Relaxed structures from a DFT study of interstitial H in amorphous In2O3

They can include metastable forms and reference structures, such as a clean host or a free molecule. Learned potentials proposed many of the starting structures, and made any amorphous part.

A periodic cell (1 H, 72 In and 108 O atoms, charge +1), relaxed in r2SCAN:
181
Lattice="13.4333 0 0 0 13.4333 0 0 0 13.4333" pbc="T T T"
O 11.938 0.415 0.148
In 13.085 8.079 0.055
In 9.776 10 0.089
In 9.912 6.66 0.225
In 2.044 10.762 0.18
In 7.546 1.131 0.317
O 6.799 3.044 0.281
O 1.081 3.98 0.402
O 5.564 7.362 0.392
O 3.956 4.678 0.747
In 12.57 4.806 0.836
In 12.662 11.949 0.88
O 3.023 12.409 0.943
O 11.159 8.422 1.089
O 0.522 9.636 1.144
O 6.02 13.37 1.291
In 2.738 2.88 1.409
In 7.949 4.383 1.358
In 7.282 8.295 1.44
O 1.105 1.396 1.469
O 3.446 9.611 1.533
O 6.083 10.078 1.458
In 10.567 1.338 1.607
O 12.084 2.905 1.694
In 7.454 11.74 1.716
O 8.412 6.508 1.795
O 0.105 6.516 1.946
O 10.899 5.426 1.978
O 8.7 9.912 1.957
O 8.746 0.177 2.142
In 4.891 6.204 2.08
In 1.926 8.263 2.086
H 10.16 12.321 2.233
O 10.901 11.689 2.345
O 9.212 2.996 2.389
O 0.335 12.13 2.603
In 2.105 13.221 2.639
O 6.377 4.882 2.681
O 3.57 1.442 2.771
O 3.002 6.613 2.827
In 11.597 7.21 2.783
In 4.689 10.436 3.067
In 13.426 2.155 3.22
O 1.818 3.541 3.208
In 5.293 0.366 3.335
O 11.74 0.808 3.331
O 6.304 7.646 3.333
O 6.474 2.078 3.369
In 1.234 5.541 3.47
In 10.105 9.951 3.492
In 10.727 3.915 3.609
O 6.332 11.851 3.557
O 3.614 12.162 3.812
In 8.38 1.525 3.934
In 8.112 6.671 4.045
O 9.955 7.887 3.957
O 1.373 8.798 4.033
In 12.326 12.407 4.111
O 12.723 3.863 4.324
O 11.951 10.381 4.404
O 1.237 0.879 4.471
In 6.061 3.885 4.485
In 2.994 2.341 4.636
O 12.5 6.969 4.583
O 9.543 5.218 4.807
O 10.008 2.37 4.934
O 4.673 9.427 4.892
O 9.031 10.752 5.001
O 4.136 4.046 5.158
In 13.006 8.885 5.249
O 4.57 0.96 5.401
O 1.464 5.606 5.443
In 7.241 11.681 5.433
O 7.861 0.201 5.46
O 6.763 5.689 5.503
In 5.847 7.79 5.647
In 2.728 8.862 5.563
O 7.235 2.862 5.898
In 10.778 6.67 5.854
In 3.634 12.327 5.95
O 7.985 7.985 5.971
O 12.352 13.066 6.162
In 0.187 4.143 6.314
O 1.956 2.78 6.442
In 10.891 1.504 6.529
In 3.196 5.285 6.54
O 3.826 7.314 6.529
O 2.419 10.704 6.526
In 0.655 0.791 6.611
In 6.384 1.058 6.676
In 8.423 4.304 6.667
O 11.229 8.543 6.715
In 9.288 9.568 6.719
O 5.544 12.138 6.719
O 0.846 8.544 6.814
O 12.239 5.568 6.986
O 12.719 2.378 7.142
O 2.507 0.067 7.25
O 7.742 10.93 7.345
O 9.521 5.929 7.466
In 3.237 1.879 7.847
O 9.891 3.087 7.811
O 1.467 5.254 7.922
O 6.012 8.167 7.886
In 0.306 6.947 8.037
O 10.35 0.234 8.088
O 5.24 2.129 8.15
In 7.773 7.029 8.114
O 10.412 10.895 8.123
In 1.517 10.077 8.325
In 12.011 12.25 8.343
In 5.966 10.693 8.395
O 7.558 0.632 8.504
In 11.016 4.796 8.525
O 4.051 5.198 8.538
O 7.313 4.869 8.573
In 4.11 7.774 8.736
O 9.098 8.542 8.674
O 0.149 0.29 8.767
In 8.832 12.112 8.777
In 11.188 8.88 8.94
O 4.166 9.92 9.029
O 12.89 10.278 8.95
O 1.955 8.1 9.113
In 5.561 4.031 9.312
In 9.309 1.64 9.357
O 2.105 2.644 9.398
O 12.153 7.007 9.374
O 12.821 4.15 9.514
In 13.005 2.129 9.609
In 2.256 4.79 9.759
O 5.512 12.347 9.762
O 1.854 11.345 9.894
In 6.107 0.907 10.005
O 7.666 10.699 9.987
O 7.64 6.987 10.38
O 10.327 4.989 10.513
O 11.095 1.747 10.613
In 3.803 11.358 10.618
O 12.122 12.447 10.555
O 8.978 13.128 10.647
O 5 2.51 10.712
O 8.345 2.896 10.717
In 8.192 4.995 10.721
O 3.933 7.123 10.762
In 8.435 8.899 10.78
In 0.899 12.919 10.8
In 12.436 5.584 11.021
O 10.542 9.379 10.973
O 1.127 5.978 11.128
In 12.402 10.49 11.235
In 2.845 2.007 11.283
O 6.088 4.978 11.333
In 2.023 8.08 11.251
O 3.091 13.351 11.345
O 0.685 1.525 11.454
O 3.152 4.143 11.563
In 5.831 7.052 11.634
O 0.074 8.817 11.617
In 7.043 11.854 11.588
O 6.31 9.062 11.722
In 10.669 13.331 11.866
In 10.157 3.212 11.951
O 6.434 0.433 12.064
O 3.08 9.771 12.062
O 5.09 11.483 12.4
O 12.136 3.699 12.478
In 5.129 3.597 12.637
O 0.506 11.75 12.58
O 9.012 4.872 12.928
O 11.941 6.4 12.884
O 11.245 11.264 12.928
In 2.296 5.44 12.967
O 8.7 8.278 12.976
O 9.545 1.496 13.135
O 3.792 1.96 13.234
In 4.889 9.52 13.226
O 8.324 11.605 13.219
In 4.47 13.352 13.195
In 13.297 2.056 13.316
O 1.857 7.412 13.4

A periodic cell (1 H, 72 In and 108 O atoms, charge +1), relaxed in HSE06:
181
Lattice="13.4333 0 0 0 13.4333 0 0 0 13.4333" pbc="T T T"
O 11.928 0.423 0.124
In 13.109 8.06 0.064
In 9.929 6.665 0.236
In 9.783 10.016 0.159
In 2.044 10.751 0.187
In 7.548 1.138 0.304
O 6.811 3.048 0.266
O 1.081 3.969 0.392
O 5.581 7.364 0.383
O 3.948 4.664 0.719
In 12.572 4.798 0.838
In 12.653 11.989 0.868
O 3.016 12.401 0.945
O 11.19 8.39 1.102
O 0.571 9.588 1.153
In 7.959 4.385 1.348
O 6.024 13.382 1.292
In 2.737 2.858 1.392
In 7.294 8.292 1.445
O 1.106 1.388 1.457
O 3.464 9.614 1.541
O 6.087 10.074 1.476
In 10.563 1.357 1.593
O 12.101 2.889 1.662
In 7.438 11.744 1.725
O 8.42 6.499 1.784
O 10.916 5.412 1.99
In 4.918 6.192 2.042
O 0.118 6.477 1.971
O 8.697 9.918 1.99
O 8.747 0.189 2.136
In 1.958 8.265 2.094
H 10.163 12.318 2.248
O 10.89 11.675 2.346
O 9.219 3.008 2.389
O 6.358 4.847 2.645
O 0.326 12.134 2.585
In 2.103 13.215 2.636
O 3.566 1.43 2.769
O 3.042 6.617 2.788
In 11.605 7.187 2.795
In 4.695 10.429 3.084
In 13.416 2.144 3.201
O 1.821 3.523 3.182
In 5.291 0.377 3.341
O 11.744 0.788 3.283
O 6.335 7.625 3.308
O 6.478 2.075 3.401
In 1.327 5.526 3.425
In 10.094 9.955 3.533
In 10.705 3.916 3.634
O 6.324 11.864 3.565
O 3.601 12.146 3.822
In 8.382 1.509 3.91
O 9.955 7.894 3.938
O 1.388 8.769 4.048
In 8.127 6.696 4.054
In 12.325 12.409 4.098
O 12.684 3.802 4.328
O 11.95 10.39 4.415
O 1.231 0.89 4.453
In 6.055 3.899 4.474
In 2.988 2.341 4.627
O 12.462 6.996 4.609
O 9.545 5.233 4.824
O 9.996 2.334 4.92
O 4.666 9.363 4.868
O 9.002 10.749 5.024
O 4.127 4.05 5.134
In 13.006 8.889 5.237
O 4.565 0.962 5.393
O 1.461 5.567 5.4
In 7.238 11.712 5.444
O 7.822 0.229 5.455
O 6.759 5.702 5.468
In 2.728 8.859 5.58
In 5.845 7.756 5.663
O 7.197 2.91 5.93
In 10.765 6.683 5.879
In 3.618 12.338 5.947
O 7.98 7.991 5.976
O 12.351 13.081 6.139
In 0.162 4.154 6.28
O 1.957 2.793 6.429
In 10.891 1.521 6.529
In 3.175 5.269 6.532
O 3.787 7.299 6.547
In 0.635 0.807 6.593
O 2.459 10.682 6.564
In 6.375 1.101 6.675
In 8.404 4.324 6.685
O 11.188 8.558 6.721
In 9.251 9.577 6.741
O 5.524 12.134 6.701
O 0.813 8.559 6.821
O 12.222 5.564 6.993
O 12.717 2.388 7.116
O 2.483 0.092 7.209
O 7.732 10.972 7.367
O 9.508 5.927 7.482
In 3.219 1.89 7.834
O 9.882 3.093 7.802
O 1.446 5.274 7.905
O 5.994 8.056 7.862
In 0.307 6.959 8.042
O 10.35 0.252 8.082
In 7.779 7.03 8.145
O 10.404 10.918 8.123
O 5.213 2.095 8.164
In 1.476 10.095 8.326
In 5.964 10.802 8.407
In 12 12.267 8.353
O 7.554 0.648 8.517
In 11.014 4.777 8.522
O 4.002 5.062 8.511
O 7.302 4.871 8.596
In 4.105 7.829 8.729
O 9.077 8.561 8.681
O 0.125 0.294 8.763
In 8.845 12.121 8.802
In 11.178 8.891 8.92
O 12.875 10.303 8.946
O 1.963 8.147 9.117
O 4.25 9.933 9.069
In 5.556 4.023 9.316
In 9.312 1.647 9.354
O 2.091 2.608 9.402
O 12.173 7.037 9.374
O 12.809 4.134 9.523
In 13.015 2.121 9.627
In 2.225 4.747 9.73
O 5.488 12.375 9.781
O 1.876 11.369 9.873
In 6.111 0.907 10.012
O 7.673 10.728 10.019
O 7.663 6.997 10.408
O 10.334 5.003 10.501
O 11.101 1.756 10.605
In 3.8 11.355 10.636
O 12.136 12.433 10.574
O 9.011 13.148 10.644
O 5.022 2.51 10.719
O 8.385 2.917 10.714
In 8.196 5.002 10.733
O 3.955 7.144 10.726
In 8.449 8.916 10.797
In 0.897 12.901 10.816
O 10.553 9.382 10.926
In 12.435 5.596 11.006
O 1.132 5.968 11.092
In 12.38 10.472 11.244
In 2.853 1.992 11.28
O 6.087 4.989 11.335
In 2.031 8.071 11.252
O 3.087 13.345 11.367
O 0.688 1.505 11.46
O 3.136 4.12 11.537
In 5.834 7.064 11.621
O 0.097 8.838 11.646
In 7.039 11.845 11.623
O 6.335 9.058 11.762
In 10.691 13.362 11.844
In 10.169 3.226 11.945
O 6.451 0.418 12.063
O 3.088 9.763 12.078
O 5.088 11.484 12.409
O 12.137 3.699 12.476
In 5.133 3.597 12.633
O 0.511 11.745 12.599
O 9.031 4.885 12.926
In 2.287 5.41 12.937
O 11.96 6.391 12.884
O 11.254 11.235 12.946
O 8.748 8.303 12.994
O 9.544 1.513 13.135
O 3.804 1.953 13.226
In 4.901 9.525 13.24
O 8.313 11.592 13.245
In 4.464 13.344 13.209
In 13.298 2.061 13.312
O 1.862 7.371 13.38

A periodic cell (1 H, 72 In and 108 O atoms, charge -1), relaxed in r2SCAN:
181
Lattice="13.4333 0 0 0 13.4333 0 0 0 13.4333" pbc="T T T"
In 13.093 8.031 0.101
O 11.98 0.311 0.191
In 7.496 1.156 0.241
O 6.757 3.059 0.224
In 9.916 6.622 0.186
In 2.039 10.795 0.152
O 5.521 7.39 0.329
O 1.045 4.002 0.425
O 3.909 4.721 0.745
In 12.548 4.712 0.937
O 2.934 12.481 0.898
O 11.138 8.402 0.992
In 12.65 11.792 1.027
O 0.481 9.704 1.147
O 5.894 13.369 1.229
In 7.888 4.414 1.333
In 2.706 2.947 1.446
In 7.296 8.303 1.358
O 6.082 10.087 1.39
O 3.439 9.671 1.512
In 10.501 0.835 1.638
O 1.083 1.468 1.588
In 7.433 11.758 1.583
O 8.426 6.528 1.764
O 8.723 9.977 1.815
O 8.44 0.197 1.945
O 0.08 6.572 1.948
O 12.003 2.726 1.97
O 10.91 5.437 1.978
In 4.862 6.264 2.073
In 1.921 8.336 2.094
O 9.091 3.104 2.393
O 11.028 12.076 2.463
O 6.29 4.89 2.59
O 3.625 1.534 2.744
O 0.354 12.297 2.715
In 2.157 13.3 2.663
O 2.98 6.683 2.821
In 11.529 7.278 2.768
In 4.743 10.448 3.047
O 6.315 7.709 3.228
In 5.337 0.411 3.283
O 1.766 3.632 3.251
In 10.118 10.185 3.314
H 10.377 1.024 3.433
O 6.508 2.122 3.446
In 0.029 2.186 3.451
In 10.69 3.891 3.536
In 1.205 5.648 3.523
O 6.381 11.856 3.507
In 8.456 1.537 3.796
O 3.67 12.187 3.777
O 9.938 8.078 3.867
In 8.164 6.818 4.009
O 1.381 8.825 4.045
O 12.026 10.225 4.117
In 12.372 12.269 4.273
O 1.489 0.991 4.539
O 12.646 3.882 4.465
In 6.117 3.979 4.459
O 12.496 6.978 4.539
In 3.106 2.453 4.635
O 9.594 5.356 4.708
O 4.679 9.393 4.84
O 12.249 0.862 4.874
O 4.152 4.266 4.913
O 9.162 10.868 4.976
O 9.743 2.711 5.135
In 12.991 8.891 5.243
O 7.881 0.311 5.4
O 4.601 0.992 5.357
O 6.779 5.814 5.394
In 7.332 11.769 5.364
O 1.428 5.718 5.497
In 5.84 7.78 5.624
In 2.744 8.87 5.563
In 10.834 6.655 5.843
O 7.993 8.058 5.919
In 3.66 12.398 5.911
O 6.992 3.067 6.13
In 10.988 1.682 6.433
In 0.241 4.169 6.383
O 13.012 12.109 6.387
In 0.547 0.549 6.503
O 2.23 3.13 6.474
In 8.644 4.163 6.512
In 3.193 5.238 6.513
O 3.801 7.311 6.534
In 6.382 1.118 6.631
In 9.315 9.571 6.642
O 2.593 10.693 6.574
O 11.244 8.538 6.703
O 5.589 12.188 6.655
O 0.831 8.605 6.807
O 12.271 5.595 7.028
O 2.482 0.117 7.19
O 12.905 2.336 7.21
O 7.773 10.953 7.261
O 9.534 5.877 7.401
O 6.025 8.091 7.841
O 10.479 0.241 7.905
In 3.14 1.903 7.882
O 10.032 3.101 7.868
O 1.471 5.343 7.988
In 7.776 6.943 8.046
In 0.307 7.016 8.062
O 10.409 10.857 8.121
O 5.175 2.04 8.17
In 1.44 10.156 8.251
In 5.984 10.767 8.314
In 12.066 12.163 8.333
O 7.602 0.661 8.454
O 4.078 5.134 8.496
O 7.388 4.822 8.597
In 11.033 4.876 8.585
O 9.083 8.496 8.624
In 4.103 7.818 8.692
In 8.865 12.134 8.694
O 0.177 0.259 8.819
In 11.137 8.875 8.965
O 4.261 9.929 9.036
O 1.947 8.189 9.097
O 12.862 10.177 9.058
In 5.611 3.988 9.232
In 9.404 1.604 9.317
O 2.032 2.685 9.437
O 12.122 7.007 9.393
In 13.058 2.13 9.579
O 12.811 4.157 9.577
O 5.506 12.38 9.717
In 2.322 4.85 9.774
In 6.114 0.944 9.949
O 7.654 10.719 9.889
O 1.841 11.35 9.862
O 7.617 6.959 10.338
O 12.103 12.394 10.546
O 9.051 13.136 10.545
O 11.143 1.728 10.612
O 10.336 4.999 10.569
In 3.79 11.368 10.565
O 4.976 2.532 10.695
O 8.394 2.848 10.7
In 8.189 4.959 10.721
O 3.896 7.104 10.699
In 8.348 8.887 10.691
In 0.871 12.914 10.811
O 10.444 9.396 11.024
In 12.452 5.591 11.053
O 1.132 6.016 11.143
In 1.994 8.104 11.226
In 2.794 2.03 11.3
O 6.077 4.975 11.317
In 12.401 10.466 11.284
O 3.077 13.364 11.307
O 0.67 1.511 11.521
In 6.978 11.846 11.492
O 3.119 4.171 11.589
In 5.805 7.041 11.576
O 6.271 9.066 11.64
O 0.025 8.761 11.651
In 10.693 13.3 11.856
O 6.422 0.428 11.996
In 10.145 3.143 11.986
O 3.054 9.777 12.033
O 5.043 11.49 12.355
In 5.074 3.627 12.616
O 12.077 3.576 12.645
O 0.467 11.727 12.58
O 8.988 4.842 12.911
O 11.97 6.315 12.922
O 8.632 8.198 12.923
In 2.251 5.475 12.995
O 11.246 11.241 12.97
O 9.574 1.378 13.132
O 8.282 11.542 13.06
O 3.73 1.992 13.231
In 4.87 9.519 13.18
In 4.409 13.373 13.151
In 9.734 9.944 13.32
In 13.266 1.966 13.413
O 1.861 7.464 13.415

A periodic cell (1 H, 72 In and 108 O atoms, charge -1), relaxed in HSE06:
181
Lattice="13.4333 0 0 0 13.4333 0 0 0 13.4333" pbc="T T T"
In 13.111 8.009 0.111
O 11.975 0.294 0.189
In 7.502 1.154 0.222
O 6.774 3.055 0.199
In 9.932 6.619 0.199
In 2.044 10.786 0.155
O 5.531 7.409 0.301
O 1.05 3.996 0.426
O 3.898 4.713 0.718
In 12.555 4.697 0.935
O 2.929 12.471 0.905
O 11.169 8.363 1.003
In 12.657 11.79 1.021
O 0.513 9.676 1.149
O 5.889 13.379 1.224
In 7.884 4.418 1.321
In 7.317 8.311 1.342
In 2.704 2.929 1.434
O 6.084 10.095 1.396
O 3.45 9.672 1.522
In 10.492 0.783 1.629
O 1.081 1.46 1.587
In 7.418 11.765 1.589
O 8.427 6.512 1.746
O 8.73 10.003 1.829
O 8.425 0.202 1.936
O 12.015 2.729 1.983
O 10.928 5.425 1.977
In 4.893 6.284 2.029
O 0.094 6.542 1.979
In 1.938 8.344 2.1
O 9.065 3.14 2.421
O 6.251 4.858 2.539
O 11.043 12.062 2.463
O 3.613 1.52 2.747
O 0.36 12.279 2.707
In 2.154 13.29 2.664
O 3.019 6.696 2.782
In 11.528 7.249 2.78
In 4.752 10.439 3.062
O 1.777 3.615 3.235
O 6.338 7.707 3.158
In 5.331 0.419 3.28
In 10.112 10.191 3.343
H 10.375 1.044 3.403
O 6.493 2.124 3.464
In 0.025 2.185 3.451
In 10.69 3.886 3.529
In 1.306 5.633 3.477
O 6.366 11.871 3.513
In 8.444 1.555 3.777
O 9.924 8.088 3.823
O 3.657 12.171 3.792
In 8.163 6.847 4
O 1.383 8.795 4.057
O 11.999 10.253 4.188
In 12.398 12.274 4.276
In 6.096 3.999 4.43
O 1.475 0.993 4.53
O 12.614 3.833 4.489
In 3.095 2.442 4.636
O 12.443 6.994 4.569
O 9.596 5.367 4.713
O 4.673 9.331 4.819
O 12.238 0.848 4.859
O 4.144 4.239 4.943
O 9.108 10.847 4.978
O 9.753 2.692 5.126
In 12.98 8.878 5.237
O 6.743 5.84 5.309
O 7.854 0.342 5.388
O 4.605 0.998 5.354
In 7.324 11.805 5.371
O 1.423 5.686 5.454
In 2.739 8.879 5.573
In 5.831 7.752 5.661
In 10.817 6.652 5.877
O 7.977 8.056 5.916
In 3.648 12.411 5.913
O 7.001 3.12 6.109
In 11.005 1.672 6.42
In 0.219 4.177 6.358
O 13.025 12.148 6.404
In 0.553 0.571 6.513
O 2.204 3.122 6.465
In 8.69 4.144 6.463
In 3.168 5.234 6.515
In 6.386 1.182 6.619
O 3.754 7.312 6.56
O 2.604 10.687 6.595
O 5.572 12.188 6.636
O 11.196 8.539 6.706
In 9.271 9.572 6.65
O 0.8 8.618 6.812
O 12.251 5.583 7.047
O 2.489 0.155 7.171
O 12.905 2.335 7.203
O 7.767 10.996 7.276
O 9.514 5.844 7.411
O 6.007 7.946 7.838
O 10.485 0.25 7.895
In 3.153 1.935 7.869
O 10.034 3.087 7.85
O 1.445 5.357 7.97
In 7.787 6.914 8.097
In 0.312 7.032 8.066
O 10.407 10.871 8.108
O 5.177 2.039 8.174
In 1.413 10.171 8.25
In 5.985 10.886 8.326
In 12.065 12.178 8.335
O 7.6 0.681 8.459
O 4.013 5.008 8.487
In 11.029 4.831 8.586
O 9.059 8.504 8.623
O 7.367 4.826 8.663
In 4.096 7.871 8.693
In 8.884 12.142 8.709
O 0.166 0.262 8.842
In 11.122 8.898 8.939
O 1.951 8.229 9.103
O 4.337 9.948 9.052
O 12.853 10.198 9.054
In 9.414 1.608 9.313
In 5.595 4 9.261
O 2.026 2.646 9.439
O 12.142 7.056 9.383
In 13.071 2.128 9.598
O 12.811 4.153 9.603
In 2.267 4.798 9.749
O 5.48 12.413 9.736
O 1.858 11.369 9.843
O 7.657 10.757 9.907
In 6.125 0.95 9.952
O 7.65 6.971 10.383
O 9.1 13.161 10.524
O 11.158 1.739 10.604
O 10.349 5.02 10.554
In 3.784 11.366 10.573
O 12.114 12.378 10.564
O 4.997 2.53 10.704
O 8.447 2.863 10.707
In 8.193 4.96 10.747
O 3.926 7.147 10.675
In 8.358 8.911 10.694
In 0.869 12.901 10.821
In 12.446 5.655 11.016
O 10.446 9.404 10.982
O 1.139 6.017 11.11
In 2.001 8.097 11.229
In 2.797 2.014 11.303
O 6.074 4.992 11.341
In 12.387 10.445 11.287
O 3.072 13.357 11.33
O 0.676 1.493 11.538
In 6.956 11.826 11.52
O 3.099 4.151 11.562
In 5.817 7.064 11.563
O 0.039 8.766 11.674
O 6.307 9.083 11.668
In 10.721 13.332 11.833
O 6.447 0.41 11.987
In 10.162 3.146 11.992
O 3.06 9.769 12.046
O 5.028 11.491 12.357
In 5.074 3.628 12.619
O 0.476 11.715 12.59
O 12.068 3.534 12.683
O 9.009 4.848 12.909
O 11.99 6.295 12.915
O 8.674 8.219 12.947
In 2.243 5.447 12.97
O 11.264 11.2 12.983
O 9.583 1.369 13.133
O 8.267 11.536 13.073
O 3.737 1.988 13.226
In 4.881 9.524 13.188
In 4.398 13.367 13.164
In 13.263 1.949 13.424
O 1.856 7.428 13.404
In 9.731 9.964 13.359

A periodic cell (72 In and 108 O atoms), relaxed in r2SCAN:
180
Lattice="13.4333 0 0 0 13.4333 0 0 0 13.4333" pbc="T T T"
O 12.002 0.287 0.149
In 13.104 8.032 0.107
O 6.785 3.083 0.248
In 9.917 6.638 0.167
In 2.077 10.787 0.184
In 7.536 1.186 0.326
O 5.542 7.39 0.349
O 1.032 3.981 0.469
O 3.909 4.704 0.779
In 12.547 4.741 0.894
O 3.004 12.459 0.943
O 11.146 8.383 1.003
In 12.677 11.799 1.017
O 0.507 9.686 1.156
O 5.992 13.383 1.28
In 7.909 4.436 1.356
In 7.31 8.309 1.388
O 6.124 10.107 1.409
In 2.707 2.919 1.48
O 3.471 9.642 1.538
O 1.061 1.446 1.616
In 10.558 0.82 1.661
In 7.494 11.784 1.661
O 8.459 6.537 1.778
O 0.064 6.547 1.943
O 8.763 9.998 1.853
O 11.864 2.547 2.005
O 10.914 5.386 1.967
In 4.85 6.275 2.077
In 1.932 8.319 2.115
O 8.56 0.29 2.151
O 9.069 3.068 2.431
O 11.038 12.189 2.448
O 6.317 4.942 2.615
O 0.384 12.236 2.711
In 2.155 13.262 2.687
O 3.576 1.481 2.792
O 2.959 6.648 2.838
In 11.509 7.238 2.768
In 4.767 10.427 3.068
O 6.323 7.731 3.249
In 5.305 0.383 3.328
O 1.771 3.587 3.278
O 6.372 2.164 3.389
In 10.137 10.181 3.362
In 13.417 2.144 3.451
In 10.692 3.873 3.54
In 1.161 5.596 3.53
O 6.393 11.852 3.537
O 3.687 12.175 3.816
In 8.295 1.663 3.894
O 9.948 8.066 3.889
In 8.152 6.814 4.035
O 1.386 8.843 4.054
O 12.03 10.29 4.15
In 12.392 12.337 4.259
O 12.687 3.939 4.369
O 11.876 0.911 4.486
In 6.061 4.013 4.462
O 12.498 6.981 4.536
O 1.386 0.949 4.606
In 3.063 2.418 4.673
O 9.589 5.341 4.715
O 4.684 9.404 4.881
O 4.116 4.226 4.984
O 9.156 10.86 5.002
O 9.757 2.667 5.088
In 12.993 8.895 5.226
O 7.866 0.307 5.415
O 4.589 0.987 5.399
O 6.758 5.811 5.426
In 7.335 11.761 5.398
O 1.418 5.699 5.504
In 2.739 8.883 5.582
In 5.836 7.786 5.664
In 10.835 6.656 5.846
O 7.997 8.047 5.939
O 7.084 2.992 5.982
In 3.679 12.385 5.958
In 10.979 1.577 6.357
In 0.229 4.143 6.36
O 12.914 12.349 6.369
O 2.185 3.063 6.512
In 8.641 4.164 6.513
In 3.173 5.249 6.545
O 3.79 7.319 6.561
O 2.548 10.716 6.583
In 0.679 0.594 6.662
In 6.383 1.104 6.672
O 11.253 8.541 6.7
In 9.317 9.563 6.665
O 5.61 12.204 6.694
O 0.827 8.615 6.811
O 12.268 5.567 7.015
O 12.865 2.291 7.089
O 2.592 0.118 7.31
O 7.781 10.947 7.294
O 9.543 5.87 7.405
O 10.036 3.073 7.819
O 10.471 0.233 7.915
In 3.223 1.95 7.932
O 6.034 8.075 7.87
O 1.468 5.319 8
In 0.32 7.001 8.028
In 7.79 6.937 8.062
O 10.427 10.859 8.131
O 5.251 2.1 8.193
In 1.478 10.131 8.301
In 6.003 10.796 8.368
In 12.069 12.185 8.354
O 7.622 0.66 8.473
O 4.067 5.112 8.519
O 7.397 4.81 8.59
In 11.033 4.827 8.564
O 9.095 8.494 8.635
In 4.117 7.829 8.717
In 8.88 12.13 8.716
O 0.194 0.292 8.858
In 11.156 8.886 8.962
O 4.266 9.95 9.046
O 12.884 10.204 9.048
O 1.961 8.171 9.114
In 9.425 1.614 9.302
In 5.619 4.02 9.289
O 12.142 7.02 9.365
O 2.055 2.68 9.47
O 12.817 4.146 9.57
In 13.069 2.132 9.663
In 2.32 4.842 9.799
O 5.539 12.414 9.76
O 7.674 10.732 9.935
O 1.869 11.355 9.89
In 6.181 0.974 10.005
O 7.64 6.95 10.356
O 11.14 1.723 10.628
O 10.355 4.98 10.557
In 3.823 11.386 10.599
O 12.124 12.396 10.563
O 9.049 13.134 10.569
O 4.984 2.527 10.727
O 8.398 2.839 10.697
In 8.211 4.955 10.724
O 3.913 7.098 10.716
In 8.365 8.886 10.701
In 0.901 12.906 10.85
In 12.453 5.641 11.008
O 10.466 9.39 11.025
O 1.135 6.002 11.164
In 2.827 2.018 11.331
O 6.093 4.968 11.336
In 2.021 8.097 11.252
In 12.424 10.457 11.285
O 3.095 13.355 11.364
O 0.694 1.508 11.546
In 7.041 11.89 11.54
O 3.127 4.162 11.622
In 5.822 7.038 11.596
O 0.043 8.747 11.649
O 6.289 9.057 11.647
In 10.693 13.286 11.868
In 10.14 3.127 12.006
O 6.456 0.46 12.059
O 3.089 9.779 12.056
O 5.098 11.499 12.381
O 0.505 11.713 12.603
O 12.07 3.537 12.68
In 5.086 3.626 12.652
O 9.004 4.845 12.918
O 11.968 6.319 12.898
O 8.637 8.228 12.945
In 2.249 5.454 13.025
O 11.283 11.208 12.981
O 8.343 11.623 13.137
O 9.574 1.363 13.166
In 4.91 9.528 13.198
In 4.468 13.372 13.191
O 3.756 1.981 13.277
In 13.271 1.945 13.426
O 1.869 7.447 13.43
In 9.749 9.957 13.351
